Relaxed structures from a DFT study of SiH(NMe2)3 adsorbed on bare NiSi(010), in the setting Pnma, whose b is the shortest axis

They can include metastable forms and reference structures, such as a clean host or a free molecule. Learned potentials proposed many of the starting structures, and made any amorphous part.

A slab (C6H19N3Ni40Si41), relaxed in vdW-DF2 with the first 32 atoms held:
109
Lattice="10.5823 0 0 0 11.5342 0 0 0 29.1088" pbc="T T F"
Si 4.347 0.486 5.198
Si 9.638 0.486 5.198
Si 1.701 2.396 5.198
Si 6.992 2.396 5.198
Ni 5.248 3.97 5.198
Ni 10.54 3.97 5.198
Ni 2.602 4.68 5.198
Ni 7.894 4.68 5.198
Si 4.347 6.254 5.198
Si 9.638 6.254 5.198
Si 1.701 8.164 5.198
Si 6.992 8.164 5.198
Ni 5.248 9.738 5.198
Ni 10.54 9.738 5.198
Ni 2.602 10.447 5.198
Ni 7.894 10.447 5.198
Ni 2.688 1.087 6.938
Ni 7.98 1.087 6.938
Ni 0.043 1.796 6.938
Ni 5.334 1.796 6.938
Si 3.59 3.37 6.938
Si 8.881 3.37 6.938
Si 0.944 5.28 6.938
Si 6.236 5.28 6.938
Ni 2.688 6.854 6.938
Ni 7.98 6.854 6.938
Ni 0.043 7.564 6.938
Ni 5.334 7.564 6.938
Si 3.59 9.138 6.938
Si 8.881 9.138 6.938
Si 0.944 11.048 6.938
Si 6.236 11.048 6.938
Si 4.318 0.464 8.641
Si 9.585 0.465 8.64
Si 1.672 2.423 8.638
Si 4.31 6.224 8.631
Si 9.603 6.235 8.648
Si 1.654 8.19 8.643
Si 6.96 8.195 8.644
Ni 2.606 10.425 8.649
Si 6.961 2.409 8.654
Ni 5.251 3.996 8.662
Ni 10.543 4.003 8.662
Ni 7.897 4.646 8.661
Ni 2.603 4.651 8.664
Ni 5.257 9.775 8.682
Ni 10.531 9.773 8.678
Ni 7.893 10.418 8.664
Ni 0.014 1.752 10.34
Ni 5.291 7.511 10.348
Ni 2.662 1.142 10.372
Ni 7.953 1.141 10.417
Ni 5.305 1.737 10.375
Si 3.616 3.327 10.399
Si 8.906 3.34 10.399
Si 0.963 5.328 10.394
Si 6.253 5.324 10.389
Ni 2.652 6.904 10.36
Ni 7.941 6.906 10.358
Ni 10.577 7.518 10.39
Si 3.594 9.091 10.378
Si 8.864 9.115 10.45
Si 0.992 11.088 10.381
Si 6.316 11.065 10.444
Ni 5.216 4.014 11.93
Ni 10.527 3.989 11.924
Ni 2.58 4.659 11.921
Ni 7.867 4.668 11.925
Ni 5.213 9.737 11.901
Ni 10.546 9.754 11.903
Ni 2.584 10.413 11.931
Si 9.667 0.35 11.999
Si 4.326 0.36 12.042
Si 1.694 2.508 12.075
Si 6.953 2.535 12.053
Si 9.628 6.126 12.067
Si 4.323 6.155 12.067
Si 6.934 8.216 12.06
Si 1.706 8.261 12.075
Ni 7.873 10.387 12.115
H 7.666 10.746 13.969
H 9.721 9.064 14.443
H 9.471 2.312 14.69
H 5.301 9.857 14.897
H 7.745 2.129 15.045
H 9.028 7.556 15.055
C 9.391 8.55 15.348
H 4.292 11.246 15.317
C 8.748 1.995 15.454
Si 7.823 10.88 15.495
H 0.497 0.539 15.555
C 5.065 10.564 15.695
N 8.964 0.594 15.857
H 10.272 8.411 15.992
N 8.341 9.321 16.027
N 6.269 11.303 16.108
C 10.333 0.348 16.34
H 8.857 2.669 16.316
H 4.638 9.999 16.536
H 10.438 10.851 16.674
H 5.328 1.557 16.776
H 7.451 7.676 17.032
C 6.001 0.773 17.148
H 10.561 1.007 17.187
C 7.847 8.676 17.252
H 6.929 1.238 17.476
H 7.05 9.271 17.699
H 5.522 0.31 18.022
H 8.649 8.561 17.995

A slab (C6H19N3Ni40Si41), relaxed in rev-vdW-DF2 with the first 32 atoms held:
109
Lattice="10.2708 0 0 0 11.1947 0 0 0 28.252" pbc="T T F"
Si 4.219 0.472 5.045
Si 9.354 0.472 5.045
Si 1.651 2.326 5.045
Si 6.787 2.326 5.045
Ni 5.093 3.853 5.045
Ni 10.229 3.853 5.045
Ni 2.526 4.543 5.045
Ni 7.661 4.543 5.045
Si 4.219 6.07 5.045
Si 9.354 6.07 5.045
Si 1.651 7.924 5.045
Si 6.787 7.924 5.045
Ni 5.093 9.451 5.045
Ni 10.229 9.451 5.045
Ni 2.526 10.139 5.045
Ni 7.661 10.139 5.045
Ni 2.609 1.055 6.734
Ni 7.745 1.055 6.734
Ni 0.041 1.744 6.734
Ni 5.177 1.744 6.734
Si 3.484 3.271 6.734
Si 8.62 3.271 6.734
Si 0.916 5.125 6.734
Si 6.052 5.125 6.734
Ni 2.609 6.652 6.734
Ni 7.745 6.652 6.734
Ni 0.041 7.341 6.734
Ni 5.177 7.341 6.734
Si 3.484 8.869 6.734
Si 8.62 8.869 6.734
Si 0.916 10.723 6.734
Si 6.052 10.723 6.734
Si 4.194 0.43 8.36
Si 9.347 0.441 8.392
Si 1.623 2.365 8.368
Si 6.766 2.377 8.366
Ni 5.067 3.885 8.42
Ni 10.208 3.88 8.426
Ni 2.523 4.566 8.394
Ni 7.645 4.571 8.447
Si 4.23 6.101 8.434
Si 9.32 6.1 8.432
Si 1.617 7.919 8.399
Ni 5.096 9.418 8.414
Ni 10.205 9.431 8.416
Ni 2.492 10.113 8.411
Si 6.771 7.878 8.458
Ni 7.658 10.098 8.465
Ni 2.584 1.048 9.966
Ni 7.741 1.089 9.984
Ni 5.151 1.745 9.978
Si 6.015 10.799 10.031
Ni 0.045 1.742 10.052
Si 3.428 3.234 10.072
Si 8.64 3.243 10.092
Si 0.958 5.12 10.095
Si 6.055 5.105 10.148
Ni 2.613 6.67 10.064
Si 3.549 8.892 10.094
Si 0.873 10.709 10.13
Ni 7.714 6.689 10.222
Ni 0.049 7.289 10.156
Si 8.693 8.858 10.184
Ni 5.164 7.287 10.255
Ni 7.605 10.249 11.528
Ni 5.02 3.735 11.611
Ni 7.617 4.44 11.628
Si 1.697 8.134 11.574
Ni 5.052 9.588 11.629
Ni 2.539 10.244 11.596
Si 9.346 0.494 11.732
Si 6.792 2.285 11.741
Ni 10.262 3.849 11.68
Si 4.11 5.854 11.718
Si 4.261 0.56 11.764
Si 1.681 2.179 11.765
Ni 2.425 4.386 11.77
Si 9.285 5.99 11.806
Si 6.772 8.12 11.796
Ni 10.181 9.505 11.843
H 1.042 4.606 12.668
H 6.833 5.503 13.532
N 7.143 7.625 13.694
Si 9.019 7.221 13.823
H 5.38 6.463 13.919
C 6.46 6.365 14.114
N 9.96 8.737 14.073
H 9.352 4.417 14.222
H 1.4 7.447 14.165
H 6.865 9.689 14.181
H 8.628 10.387 14.297
H 1.731 9.179 14.427
H 5.474 8.644 14.513
C 1.015 8.368 14.633
C 6.573 8.705 14.558
H 0.038 10.706 14.713
C 9.507 9.953 14.779
C 9.266 4.805 15.247
H 6.629 6.179 15.185
N 9.2 6.26 15.25
H 6.901 8.571 15.601
H 8.361 4.357 15.705
H 0.956 8.198 15.723
H 10.146 4.456 15.818
H 9.299 9.768 15.851
C 9.081 6.79 16.599
H 9.035 7.886 16.597
H 8.17 6.412 17.106
H 9.946 6.487 17.219

A slab (C6H19N3Ni40Si41), relaxed in vdW-DF2 with the first 32 atoms held:
109
Lattice="10.5823 0 0 0 11.5342 0 0 0 29.1088" pbc="T T F"
Si 4.347 0.486 5.198
Si 9.638 0.486 5.198
Si 1.701 2.396 5.198
Si 6.992 2.396 5.198
Ni 5.248 3.97 5.198
Ni 10.54 3.97 5.198
Ni 2.602 4.68 5.198
Ni 7.894 4.68 5.198
Si 4.347 6.254 5.198
Si 9.638 6.254 5.198
Si 1.701 8.164 5.198
Si 6.992 8.164 5.198
Ni 5.248 9.738 5.198
Ni 10.54 9.738 5.198
Ni 2.602 10.447 5.198
Ni 7.894 10.447 5.198
Ni 2.688 1.087 6.938
Ni 7.98 1.087 6.938
Ni 0.043 1.796 6.938
Ni 5.334 1.796 6.938
Si 3.59 3.37 6.938
Si 8.881 3.37 6.938
Si 0.944 5.28 6.938
Si 6.236 5.28 6.938
Ni 2.688 6.854 6.938
Ni 7.98 6.854 6.938
Ni 0.043 7.564 6.938
Ni 5.334 7.564 6.938
Si 3.59 9.138 6.938
Si 8.881 9.138 6.938
Si 0.944 11.048 6.938
Si 6.236 11.048 6.938
Si 4.322 0.45 8.616
Si 9.599 0.466 8.645
Si 1.668 2.442 8.615
Si 6.951 2.438 8.629
Ni 2.617 4.671 8.64
Si 1.653 8.19 8.627
Ni 2.606 10.409 8.643
Ni 5.239 4.017 8.663
Ni 10.539 4.012 8.671
Ni 7.896 4.666 8.689
Si 4.341 6.26 8.67
Si 9.589 6.253 8.672
Si 6.954 8.142 8.693
Ni 5.264 9.747 8.674
Ni 10.536 9.761 8.67
Ni 7.9 10.393 8.702
Ni 2.67 1.124 10.28
Ni 7.949 1.145 10.328
Ni 5.28 1.77 10.323
Ni 2.668 6.908 10.325
Si 0.971 11.126 10.349
Ni 0.033 1.791 10.363
Si 3.541 3.319 10.385
Si 8.917 3.32 10.394
Si 1.009 5.31 10.35
Si 6.231 5.307 10.407
Si 8.912 9.043 10.408
Si 3.64 9.106 10.387
Si 6.215 11.142 10.352
Ni 7.916 6.908 10.52
Ni 0.021 7.461 10.47
Ni 5.294 7.476 10.538
Ni 10.527 9.799 11.847
Ni 7.877 10.477 11.802
Ni 5.173 3.944 11.886
Ni 7.831 4.587 11.875
Ni 5.233 9.816 11.902
Ni 2.607 10.475 11.88
Si 9.63 0.41 12.038
Ni 0.004 4.036 11.954
Si 1.706 8.343 11.965
Si 4.365 0.429 12.1
Si 1.688 2.308 12.11
Si 6.929 2.45 12.072
Ni 2.495 4.532 12.083
Si 4.19 6.049 12.052
Si 9.501 6.151 12.164
Si 6.991 8.358 12.178
H 1.089 4.738 12.983
H 6.668 5.812 14.05
N 7.409 7.834 14.167
H 9.014 4.164 14.377
H 5.443 7.039 14.417
Si 9.236 7.095 14.364
C 6.47 6.727 14.608
H 7.531 9.929 14.637
H 9.449 10.207 14.695
N 10.339 8.296 14.995
C 7.063 9.033 15.029
H 5.981 9.183 15.011
H 1.88 8.345 15.068
H 0.577 10.239 15.056
H 1.188 6.721 15.207
C 10.218 9.733 15.293
C 8.957 4.436 15.429
C 1.052 7.765 15.492
N 9.168 5.881 15.615
H 6.594 6.531 15.675
H 7.975 4.118 15.81
H 9.728 3.868 15.968
H 7.386 8.859 16.058
H 10.001 9.906 16.36
H 1.111 7.833 16.588
C 9.15 6.245 17.044
H 9.302 7.316 17.174
H 8.192 5.972 17.511
H 9.943 5.715 17.587
